Relaxed crystal structures

CaHf(PO4)2 (C2/m), relaxed in r2SCAN:
{"group": "C2/m", "cell": {"a": 8.19, "b": 5.335, "c": 7.172, "beta": 89.69}, "sites": [["Ca", "2a", 0, 0, 0], ["Hf", "2c", 0, 0, 0.5], ["P", "4i", 0.3575, 0, 0.2641], ["O", "4i", 0.2396, 0, 0.4313], ["O", "4i", 0.2763, 0, 0.0777], ["O", "8j", 0.033, 0.2621, 0.7147]]}

CdHf(BO3)2 (R-3), relaxed in r2SCAN:
{"group": "R-3", "cell": {"a": 4.899, "c": 15.692}, "sites": [["Cd", "3a", 0, 0, 0], ["Hf", "3b", 0, 0, 0.5], ["B", "6c", 0, 0, 0.2455], ["O", "18f", 0.0391, 0.4015, 0.9117]]}

ScBO3 (R-3c), no spin, relaxed in r2SCAN:
{"group": "R-3c", "cell": {"a": 4.763, "c": 15.301}, "sites": [["Sc", "6b", 0, 0, 0], ["B", "6a", 0, 0, 0.25], ["O", "18e", 0.2893, 0, 0.25]]}
